Relaxed structures: amorphous Si73Al27 oxynitride with 20% N

A learned potential made each cell by melting and quenching, and DFT then relaxed it at 0 K.

A cell of the glass, with its volume free (Al10N12O49Si26), relaxed in r2SCAN+rVV10:
97
Lattice="10.5959 0 0 0 10.5959 0 0 0 10.5959" pbc="T T T"
O 1.978 2.062 0.102
O 0.104 3.891 0.168
N 9.689 7.754 0.259
Si 9.141 4.209 0.521
Al 4.379 4.274 0.514
N 8.323 2.758 0.662
Si 1.543 3.504 0.705
O 4.275 8.366 0.701
Si 8.543 6.627 0.822
N 6.934 7.007 0.772
Al 6.021 8.608 0.961
Si 2.932 9.053 0.952
Si 9.755 9.283 0.954
O 8.278 9.79 1.339
O 4.507 5.715 1.424
O 4.115 2.991 1.65
N 9.253 5.409 1.749
O 0.245 1.191 2.187
Al 9.264 2.037 2.17
O 1.792 3.854 2.226
O 10.57 9.253 2.365
N 2.494 9.687 2.423
N 6.034 9.598 2.658
Si 7.668 9.967 2.83
Si 0.942 10.484 2.818
Si 3.222 3.402 2.928
Si 4.576 5.976 3.001
O 8.08 0.997 3.144
O 3.78 7.356 3.243
O 9.683 3.348 3.263
Si 9.701 4.958 3.313
O 6.859 3.68 3.586
O 3.845 4.679 3.704
O 0.478 5.649 3.844
O 6.01 6.123 3.758
Si 3.032 8.652 3.833
O 2.779 2.23 3.926
O 8.358 8.873 3.853
O 5.378 1.299 3.994
Al 6.925 2.061 4.06
Si 5.397 10.266 4.12
O 8.568 5.625 4.255
O 1.187 0.202 4.429
Si 7.067 5.053 4.376
O 1.633 8.024 4.396
N 4.021 9.565 4.853
Si 1.096 6.578 4.994
Si 1.899 1.532 5.053
N 6.718 10.208 5.342
Si 7.882 8.925 5.417
O 2.34 5.773 5.628
O 0.826 2.488 5.743
O 7.634 2.149 5.825
N 6.958 4.845 6.11
O 0.088 7.064 6.149
O 7.234 7.594 6.085
O 9.277 9.449 6.191
O 3.012 1.18 6.279
O 3.908 3.764 6.316
O 4.814 6.37 6.358
Si 3.574 5.352 6.54
Si 6.792 0.822 6.551
Al 0.417 8.709 6.583
Al 3.573 9.9 6.658
O 5.47 1.717 6.786
O 9.467 3.793 6.812
Si 6.408 6.344 6.788
O 2.041 9.179 6.845
Si 7.845 3.579 6.853
Si 4.036 2.322 6.996
Si 0.018 2.696 7.15
O 10.014 1.276 7.623
Al 9.153 10.365 7.78
N 7.396 0.116 7.941
O 4.717 10.113 7.979
O 3.087 5.428 8.088
O 7.441 3.194 8.332
N 1.195 3.283 8.307
O 6.527 6.422 8.368
N 10.456 9.01 8.384
O 3.628 2.332 8.564
O 1.721 0.514 8.727
Si 1.786 4.846 8.834
O 0.686 5.992 8.963
Si 5.999 10.5 8.996
Si 2.12 2.028 9.078
Al 10.358 7.375 9.245
Si 0.885 9.932 9.411
O 5.88 1.323 9.795
Al 6.933 2.687 9.952
Al 6.657 5.825 9.962
O 6.323 9.355 10.032
O 8.49 5.389 10.067
O 5.863 4.223 10.197
O 2.569 4.483 10.339
O 1.947 9.02 10.289
O 10.395 10.402 10.533

A cell of the glass, with its volume free (Al10N12O49Si26), relaxed in r2SCAN+rVV10:
97
Lattice="10.7109 0 0 0 10.7109 0 0 0 10.7109" pbc="T T T"
Si 5.086 2.025 0.022
O 1.734 10.027 0.088
Si 7.301 3.812 0.328
O 0.187 3.533 0.58
O 7.771 10.447 0.632
Al 3.315 10.407 0.809
N 3.863 1.389 0.994
Si 8.235 8.939 0.955
Si 7.775 1.255 1.209
O 9.827 8.967 1.263
O 6.136 1.497 1.434
N 1.329 5.919 1.4
O 0.259 0.614 1.709
Si 0.905 4.306 1.815
O 7.346 3.776 1.922
O 2.22 3.521 2.314
O 8.666 6.172 2.327
O 7.409 8.461 2.263
Si 0.063 9.672 2.369
Si 4.774 1.005 2.519
O 3.907 10.146 2.491
O 8.591 1.448 2.59
N 1.454 8.723 2.639
Si 1.821 7.041 2.657
O 3.474 7.078 2.66
Al 10.244 1.909 2.799
O 10.37 3.766 2.821
Al 8.663 4.48 2.762
O 6.011 6.355 2.918
Si 7.504 7.036 3.046
O 4.265 2.218 3.489
Si 3.205 3.41 3.607
Si 4.546 6.269 3.575
O 5.849 0.334 3.675
Al 2.631 9.711 3.714
O 9.988 9.904 3.744
O 1.968 0.603 3.827
O 4.029 4.765 3.825
O 1.362 6.291 4.028
O 8.357 4.364 4.419
O 10.538 1.672 4.568
N 7.915 7.162 4.697
O 2.13 3.091 4.819
Al 9.472 0.175 5.047
Si 1.478 1.598 4.975
O 4.552 6.985 5.032
Si 6.171 0.037 5.199
Si 8.493 5.641 5.341
O 7.771 10.198 5.326
N 2.917 9.245 5.502
Al 0.923 6.034 5.651
O 5.645 9.157 5.703
Al 7.349 8.458 5.761
O 9.986 5.849 5.917
Si 4.191 8.232 5.977
O 5.807 1.086 6.296
O 1.965 1.019 6.395
O 7.393 5.261 6.493
O 10.13 0.159 6.593
O 2.019 6.09 6.927
Si 2.416 10.235 6.87
O 7.182 7.737 7.43
O 4.035 7.606 7.489
O 5.558 3.537 7.701
O 3.849 10.277 7.704
Al 6.214 1.953 7.759
Si 7.362 6.098 7.811
O 7.93 1.792 7.967
N 1.278 9.66 8.024
O 9.067 9.168 8.079
Si 10.344 10.251 8.052
Si 3 6.456 8.161
O 8.819 6.178 8.464
O 3.79 5.158 8.724
O 6.353 9.649 8.712
O 10.027 3.163 8.846
Si 7.675 8.74 8.759
Si 5.236 4.479 8.935
O 6.224 5.792 8.87
Si 4.905 10.364 8.948
Si 8.985 1.908 9.161
N 5.306 1.234 9.271
N 9.995 0.528 9.409
Al 2.267 9.006 9.438
O 1.298 4.826 9.493
N 2.261 7.208 9.534
Si 0.66 3.365 9.726
O 1.571 2.048 9.832
Si 8.845 6.459 10.059
O 4.018 9.541 10.086
N 7.957 7.956 10.263
N 5.643 3.679 10.45
Si 1.187 6.211 10.376
O 10.374 6.754 10.368
Al 0.682 0.718 10.584
N 8.157 2.325 10.644
O 8.168 5.11 10.618

A cell of the glass, with its volume free (Al10N12O49Si26), relaxed in r2SCAN+rVV10:
97
Lattice="10.7287 0 0 0 10.7287 0 0 0 10.7287" pbc="T T T"
O 0.23 6.501 0.061
Al 1.886 5.974 0.223
O 8.628 7.279 0.238
O 3.967 8.852 0.227
Si 7.084 7.833 0.336
O 6.629 9.397 0.299
Si 5.104 10.04 0.262
O 1.949 4.091 0.552
Si 8.432 3.237 0.736
Si 10.118 0.543 1.028
N 6.693 3.107 1.027
O 8.927 4.693 1.1
Al 9.683 6.223 1.263
O 5.064 0.399 1.447
N 9.295 2.008 1.448
O 4.709 5.019 1.474
N 2.495 6.727 1.732
O 6.533 7.225 1.72
O 9.465 9.89 1.694
Al 6.144 1.55 2.104
Si 5.819 4.066 2.16
Si 1.934 3.625 2.278
O 1.038 8.874 2.283
N 0.427 0.774 2.445
Si 3.691 5.867 2.482
O 2.67 2.245 2.601
N 10.572 6.449 2.85
Si 1.318 7.372 2.765
Si 10.269 2.156 2.949
Si 10.687 9.916 2.872
N 0.376 3.683 3.036
O 5.175 2.811 3.054
O 6.788 4.839 3.136
O 2.863 4.65 3.196
Si 5.984 7.515 3.208
O 5.511 9.06 3.266
O 4.661 6.634 3.515
N 6.871 0.686 3.588
Si 10.497 5.122 3.92
Al 3.689 2.352 4.025
O 7.16 7.072 4.245
O 2.009 7.454 4.238
Si 5.662 10.383 4.159
N 9.384 2.006 4.382
O 10.332 9.622 4.385
Si 7.421 5.467 4.493
O 4.243 0.605 4.603
N 8.961 4.763 4.601
Si 7.915 1.249 4.796
O 0.612 5.509 5.308
O 3.173 3.12 5.509
Si 8.925 3.293 5.552
Si 1.746 6.662 5.605
O 7.428 2.532 5.692
O 6.602 4.915 5.753
N 5.757 9.878 5.801
O 8.22 0.061 5.939
Al 9.786 9.677 5.997
O 3.006 5.785 6.063
Si 4.271 10.677 6.245
O 8.505 8.478 6.27
Si 7.27 9.477 6.546
O 2.92 9.849 6.472
Si 3.166 4.277 6.643
O 1.369 7.761 6.721
N 9.686 3.368 7.008
Si 6.015 5.144 7.24
O 5.986 6.766 7.23
O 4.4 1.124 7.319
N 0.259 10.16 7.334
O 4.598 4.369 7.365
Si 1.674 9.237 7.366
Al 0.092 4.518 7.822
O 1.976 4.115 7.855
O 6.822 9.171 8.073
O 10.241 6.054 8.278
Si 5.915 7.857 8.388
O 4.391 8.332 8.419
O 9.016 0.742 8.496
Al 9.417 2.428 8.543
O 6.846 4.641 8.511
Si 10.132 10.353 8.847
Si 4.24 1.398 8.935
O 2.069 9.075 8.952
O 9.667 8.874 9.236
O 2.722 1.749 9.343
O 0.101 3.28 9.294
O 5.138 2.611 9.407
Al 1.807 3.167 9.546
Al 9.923 7.208 9.492
O 4.85 0.064 9.592
Si 3.291 8.197 9.596
Al 6.548 3.439 9.701
O 2.864 6.65 9.718
O 8.256 2.934 9.838
O 6.349 7.169 9.787
O 0.003 0.318 10.274

A cell of the glass, with its volume free (Al10N12O49Si26), relaxed in r2SCAN+rVV10:
97
Lattice="10.9556 0 0 0 10.9556 0 0 0 10.9556" pbc="T T T"
Si 8.992 0.184 0.114
Al 3.368 9.802 0.189
O 10.038 4.143 0.324
O 8.959 1.778 0.501
Si 1.544 7.54 0.645
O 10.578 10.784 0.595
O 7.194 5.335 0.664
O 5.382 7.302 0.683
O 2.02 10.935 0.692
Si 10.357 2.566 0.849
O 7.994 10.147 0.857
O 2.679 6.686 1.386
O 0.755 8.528 1.629
N 4.02 9.372 1.838
Al 0.753 10.218 2.001
Si 5.069 8.031 2.118
O 10.72 2.344 2.363
Si 7.467 9.995 2.398
O 6.436 8.79 2.588
O 6.918 0.565 2.712
O 3.279 4.54 2.866
Si 3.094 6.129 2.883
O 4.396 0.962 2.966
Si 3.785 10.405 3.163
O 2.14 10.672 3.154
N 4.523 6.992 3.347
O 8.668 9.638 3.348
Si 5.835 1.528 3.424
O 8.624 3.565 3.535
N 5.813 3.175 3.585
O 10.849 10.7 3.705
O 1.759 6.435 3.817
Al 9.947 2.508 3.95
Al 4.058 3.713 4.166
Si 7.214 4.01 4.211
O 6.915 5.561 4.335
Si 1.253 10.408 4.561
Al 9.309 10.373 4.736
O 1.582 8.867 4.764
N 4.209 10.019 4.8
Al 5.523 6.457 4.87
O 8.838 1.175 4.988
O 0.332 2.489 5.019
O 6.149 1.077 5.124
Si 1.507 7.302 5.148
O 3.037 2.71 5.168
O 4.323 5.08 5.364
O 7.081 9.812 5.632
O 7.41 3.331 5.749
Si 5.6 10.498 5.687
N 1.915 0.367 5.772
Si 1.684 2.083 5.79
Si 7.576 1.751 5.927
O 0.08 7.102 5.863
O 2.766 7.004 6.13
O 10.06 9.579 6.07
Si 3.216 10.3 6.342
N 5.864 7.321 6.482
Si 3.331 5.571 6.595
Al 7.204 8.522 6.849
O 2.01 4.706 6.907
Si 10.24 8.144 6.877
N 4.707 10.666 7.141
N 8.704 7.588 7.245
O 1.401 2.343 7.409
O 2.504 9.305 7.356
N 7.514 1.382 7.552
N 4.247 5.589 8.007
Si 5.33 6.915 8.035
Si 1.69 3.725 8.157
O 0.139 8.221 8.26
N 6.776 9.594 8.414
O 5.411 3.138 8.562
Si 5.06 9.745 8.594
Si 7.532 0.08 8.734
Al 8.223 6.694 8.658
O 4.538 8.197 8.672
Al 1.504 9.145 8.731
Si 6.823 2.41 8.822
O 0.462 4.4 9.001
Si 4.387 4.294 9.105
O 2.921 3.597 9.198
N 6.549 6.492 9.227
O 1.074 10.791 9.188
O 7.877 3.468 9.39
O 8.996 10.87 9.48
O 9.276 5.785 9.728
O 6.717 1.083 9.8
O 4.324 10.413 9.869
Si 10.766 5.255 10.161
O 2.204 8.516 10.393
O 4.832 4.901 10.538
Si 0.906 0.501 10.583
O 0.556 2.075 10.745
Al 8.302 4.492 10.663
Si 5.98 6.05 10.806
O 0.611 6.415 10.859
